Relaxed crystal structures

Pb2Mn3O8 (R-3m), relaxed in r2SCAN+U+rVV10:
{"group": "R-3m", "cell": {"a": 5.789, "c": 17.956}, "sites": [["Pb", "6c", 0, 0, 0.1279], ["Mn", "9e", 0.5, 0, 0], ["O", "18h", 0.8188, 0.1812, 0.056], ["O", "6c", 0, 0, 0.3886]]}

Bi2NiMn2O8 (C2/m), relaxed in r2SCAN+U+rVV10:
{"group": "C2/m", "cell": {"a": 11.351, "b": 5.803, "c": 5.225, "beta": 110.76}, "sites": [["Bi", "4i", 0.2886, 0, 0.8391], ["Ni", "2a", 0, 0, 0], ["Mn", "4h", 0, 0.2507, 0.5], ["O", "4i", 0.0908, 0, 0.4114], ["O", "4i", 0.4061, 0, 0.5647], ["O", "8j", 0.1088, 0.2321, 0.8759]]}

PbBiMn2AlO8 (C2/m), relaxed in r2SCAN+U+rVV10:
{"group": "C2/m", "cell": {"a": 11.914, "b": 5.802, "c": 9.973, "beta": 109.87}, "sites": [["Bi", "4i", 0.305, 0, 0.1768], ["Pb", "4i", 0.2946, 0, 0.6661], ["Al", "4i", 0.0059, 0, 0.2492], ["Mn", "4g", 0, 0.248, 0], ["Mn", "4h", 0, 0.252, 0.5], ["O", "4i", 0.0867, 0, 0.9492], ["O", "4i", 0.0851, 0, 0.4488], ["O", "4i", 0.4046, 0, 0.0277], ["O", "4i", 0.4021, 0, 0.5129], ["O", "8j", 0.0947, 0.2233, 0.1932], ["O", "8j", 0.0871, 0.2305, 0.6995]]}

PbBiMn2AlO8 (Cm), relaxed in r2SCAN+U+rVV10:
{"group": "Cm", "cell": {"a": 11.989, "b": 5.792, "c": 4.987, "beta": 109.96}, "sites": [["Bi", "2a", 0.305, 0, 0.854], ["Pb", "2a", 0.7037, 0, 0.1708], ["Al", "2a", 0.0008, 0, 0.0021], ["Mn", "4b", 0.0012, 0.25, 0.5107], ["O", "2a", 0.0848, 0, 0.4026], ["O", "2a", 0.914, 0, 0.6057], ["O", "2a", 0.4018, 0, 0.5535], ["O", "2a", 0.5935, 0, 0.469], ["O", "4b", 0.0908, 0.2233, 0.8938], ["O", "4b", 0.9093, 0.2312, 0.1059]]}

PbBiMn2AlO8 (Cm), relaxed in r2SCAN+rVV10:
{"group": "Cm", "cell": {"a": 11.996, "b": 5.772, "c": 4.981, "beta": 109.98}, "sites": [["Bi", "2a", 0.305, 0, 0.854], ["Pb", "2a", 0.7041, 0, 0.1729], ["Al", "2a", 0.0004, 0, 0.003], ["Mn", "4b", 0.0013, 0.2502, 0.512], ["O", "2a", 0.0846, 0, 0.404], ["O", "2a", 0.9139, 0, 0.6058], ["O", "2a", 0.4016, 0, 0.5536], ["O", "2a", 0.5933, 0, 0.4705], ["O", "4b", 0.0902, 0.2238, 0.8939], ["O", "4b", 0.9094, 0.2315, 0.1075]]}

CaBiMn2GaO8 (P21/m), relaxed in r2SCAN+rVV10:
{"group": "P2_1/m", "cell": {"a": 11.199, "b": 5.796, "c": 5.091, "beta": 110.09}, "sites": [["Ca", "2e", 0.0251, 0.75, 0.8313], ["Bi", "2e", 0.4561, 0.75, 0.1614], ["Ga", "2e", 0.2423, 0.25, 0.0038], ["Mn", "4f", 0.2435, 0.5051, 0.4967], ["O", "2e", 0.3408, 0.25, 0.4127], ["O", "4f", 0.3494, 0.4779, 0.8909], ["O", "2e", 0.348, 0.75, 0.4563], ["O", "2e", 0.1516, 0.25, 0.5928], ["O", "4f", 0.1456, 0.4813, 0.1231], ["O", "2e", 0.1494, 0.75, 0.5562]]}

TlBiMn2O6 (R3), relaxed in r2SCAN+rVV10:
{"group": "R3", "cell": {"a": 4.985, "c": 20.263}, "sites": [["Bi", "3a", 0, 0, 0.1087], ["Tl", "3a", 0, 0, 0.8842], ["Mn", "3a", 0, 0, 0.3343], ["Mn", "3a", 0, 0, 0.6676], ["O", "9b", 0.3622, -0.0008, 0.056], ["O", "9b", 0.6128, 1.0001, 0.9524]]}

NaCaPbBiMn6O16 (Pm), relaxed in r2SCAN+U+rVV10:
{"group": "Pm", "cell": {"a": 11.463, "b": 5.791, "c": 4.97, "beta": 109.75}, "sites": [["Na", "1b", 0.0231, 0.5, 0.8276], ["Ca", "1a", 0.9739, 0, 0.1615], ["Bi", "1b", 0.4499, 0.5, 0.1592], ["Pb", "1a", 0.5504, 0, 0.8325], ["Mn", "1a", 0.2379, 0, 0.0126], ["Mn", "2c", 0.24, 0.2569, 0.501], ["Mn", "1b", 0.7608, 0.5, 0.996], ["Mn", "2c", 0.7612, 0.245, 0.4997], ["O", "1a", 0.3325, 0, 0.4012], ["O", "2c", 0.3368, 0.232, 0.903], ["O", "1b", 0.3461, 0.5, 0.4589], ["O", "1a", 0.1512, 0, 0.6004], ["O", "2c", 0.146, 0.2238, 0.1169], ["O", "1b", 0.1466, 0.5, 0.547], ["O", "1b", 0.6658, 0.5, 0.5968], ["O", "2c", 0.6631, 0.2788, 0.1079], ["O", "1a", 0.6589, 0, 0.5302], ["O", "1b", 0.8516, 0.5, 0.4001], ["O", "2c", 0.8524, 0.2738, 0.8877], ["O", "1a", 0.8584, 0, 0.4558]]}

Ca2PbBiMn5AlO16 (Pm), relaxed in r2SCAN+U+rVV10:
{"group": "Pm", "cell": {"a": 11.494, "b": 5.805, "c": 4.965, "beta": 109.87}, "sites": [["Ca", "1b", 0.0245, 0.5, 0.836], ["Ca", "1a", 0.975, 0, 0.1686], ["Bi", "1b", 0.4382, 0.5, 0.1487], ["Pb", "1a", 0.5442, 0, 0.8307], ["Al", "1a", 0.2351, 0, 0.0063], ["Mn", "2c", 0.2357, 0.2526, 0.4952], ["Mn", "1b", 0.7606, 0.5, 0.9954], ["Mn", "2c", 0.7591, 0.2439, 0.4967], ["O", "1a", 0.3276, 0, 0.4025], ["O", "2c", 0.3318, 0.2296, 0.9009], ["O", "1b", 0.3401, 0.5, 0.4536], ["O", "1a", 0.1478, 0, 0.6013], ["O", "2c", 0.1408, 0.2236, 0.1127], ["O", "1b", 0.1412, 0.5, 0.5449], ["O", "1b", 0.667, 0.5, 0.5976], ["O", "2c", 0.6656, 0.277, 0.1058], ["O", "1a", 0.6582, 0, 0.531], ["O", "1b", 0.8523, 0.5, 0.4019], ["O", "2c", 0.8554, 0.2761, 0.8878], ["O", "1a", 0.8573, 0, 0.4568]]}

CaPbBi2Mn4Al2O16 (Pm), relaxed in r2SCAN+rVV10:
{"group": "Pm", "cell": {"a": 11.557, "b": 5.78, "c": 4.978, "beta": 109.97}, "sites": [["Ca", "1b", 0.0271, 0.5, 0.8265], ["Bi", "1a", 0.9641, 0, 0.1553], ["Bi", "1b", 0.4445, 0.5, 0.1518], ["Pb", "1a", 0.5482, 0, 0.8357], ["Al", "1a", 0.2417, 0, 0.0072], ["Mn", "2c", 0.241, 0.2528, 0.4955], ["Al", "1b", 0.7609, 0.5, 1.0012], ["Mn", "2c", 0.7579, 0.2486, 0.4934], ["O", "1a", 0.3316, 0, 0.4015], ["O", "2c", 0.3361, 0.2312, 0.8996], ["O", "1b", 0.3443, 0.5, 0.4535], ["O", "1a", 0.1553, 0, 0.6053], ["O", "2c", 0.1465, 0.2259, 0.1108], ["O", "1b", 0.1464, 0.5, 0.543], ["O", "1b", 0.6707, 0.5, 0.5995], ["O", "2c", 0.6688, 0.2761, 0.1094], ["O", "1a", 0.6626, 0, 0.5364], ["O", "1b", 0.8531, 0.5, 0.4032], ["O", "2c", 0.8584, 0.2777, 0.8911], ["O", "1a", 0.8593, 0, 0.4604]]}

PbBi2CdMn4Al2O16 (Pm), relaxed in r2SCAN+rVV10:
{"group": "Pm", "cell": {"a": 11.506, "b": 5.776, "c": 4.973, "beta": 110.08}, "sites": [["Cd", "1b", 0.0298, 0.5, 0.8275], ["Bi", "1a", 0.9656, 0, 0.1552], ["Bi", "1b", 0.4459, 0.5, 0.1532], ["Pb", "1a", 0.5492, 0, 0.8364], ["Al", "1a", 0.241, 0, 0.0049], ["Mn", "2c", 0.2406, 0.2533, 0.4962], ["Al", "1b", 0.7625, 0.5, 0.0015], ["Mn", "2c", 0.7591, 0.2484, 0.4947], ["O", "1a", 0.3305, 0, 0.3996], ["O", "2c", 0.336, 0.2315, 0.8995], ["O", "1b", 0.344, 0.5, 0.4535], ["O", "1a", 0.155, 0, 0.6042], ["O", "2c", 0.145, 0.2264, 0.1085], ["O", "1b", 0.145, 0.5, 0.5433], ["O", "1b", 0.6706, 0.5, 0.5992], ["O", "2c", 0.6699, 0.2768, 0.1095], ["O", "1a", 0.6626, 0, 0.5357], ["O", "1b", 0.8557, 0.5, 0.4085], ["O", "2c", 0.8593, 0.2783, 0.8908], ["O", "1a", 0.86, 0, 0.4614]]}

CaPbBi2Mn4Al2O16 (Pm), relaxed in r2SCAN+U+rVV10:
{"group": "Pm", "cell": {"a": 11.57, "b": 5.799, "c": 4.982, "beta": 109.96}, "sites": [["Ca", "1b", 0.0276, 0.5, 0.828], ["Bi", "1a", 0.9642, 0, 0.1543], ["Bi", "1b", 0.4441, 0.5, 0.1507], ["Pb", "1a", 0.549, 0, 0.8365], ["Al", "1a", 0.2415, 0, 0.0072], ["Mn", "2c", 0.241, 0.2528, 0.4956], ["Al", "1b", 0.7607, 0.5, 0.0013], ["Mn", "2c", 0.7583, 0.2489, 0.4939], ["O", "1a", 0.3311, 0, 0.4012], ["O", "2c", 0.3362, 0.2311, 0.9003], ["O", "1b", 0.3441, 0.5, 0.4523], ["O", "1a", 0.1557, 0, 0.6052], ["O", "2c", 0.1463, 0.2255, 0.1095], ["O", "1b", 0.1461, 0.5, 0.5434], ["O", "1b", 0.6709, 0.5, 0.6001], ["O", "2c", 0.6688, 0.2761, 0.1089], ["O", "1a", 0.6622, 0, 0.5367], ["O", "1b", 0.8533, 0.5, 0.4032], ["O", "2c", 0.8584, 0.2778, 0.8916], ["O", "1a", 0.8594, 0, 0.459]]}

CaPbBi2Mn4Al2O16 (P1), relaxed in r2SCAN+U+rVV10:
{"group": "P1", "cell": {"a": 11.605, "b": 5.798, "c": 4.971, "alpha": 89.99, "beta": 110, "gamma": 90}, "sites": [["Ca", "1a", 0.0288, 0.4969, 0.819], ["Bi", "1a", 0.9632, -0.0028, 0.1632], ["Bi", "1a", 0.4429, 0.4947, 0.1589], ["Pb", "1a", 0.5486, -0.0028, 0.8246], ["Mn", "1a", 0.24, 0.0013, 0.0093], ["Al", "1a", 0.2412, 0.2576, 0.4981], ["Mn", "1a", 0.2416, 0.7432, 0.5003], ["Mn", "1a", 0.7605, 0.5036, 0.0012], ["Mn", "1a", 0.7585, 0.2479, 0.495], ["Al", "1a", 0.7578, 0.7577, 0.4941], ["O", "1a", 0.3311, 0.0015, 0.401], ["O", "1a", 0.3341, 0.231, 0.8967], ["O", "1a", 0.3375, 0.7667, 0.9012], ["O", "1a", 0.3461, 0.4986, 0.4563], ["O", "1a", 0.1544, -0.0044, 0.603], ["O", "1a", 0.146, 0.221, 0.1071], ["O", "1a", 0.1485, 0.771, 0.109], ["O", "1a", 0.1454, 0.5026, 0.5376], ["O", "1a", 0.671, 0.5011, 0.6005], ["O", "1a", 0.669, 0.2764, 0.106], ["O", "1a", 0.6694, 0.7236, 0.1051], ["O", "1a", 0.6615, 0.0039, 0.5336], ["O", "1a", 0.8521, 0.5021, 0.4023], ["O", "1a", 0.8592, 0.2768, 0.8919], ["O", "1a", 0.8584, 0.7224, 0.8858], ["O", "1a", 0.8603, 0.0034, 0.4594]]}
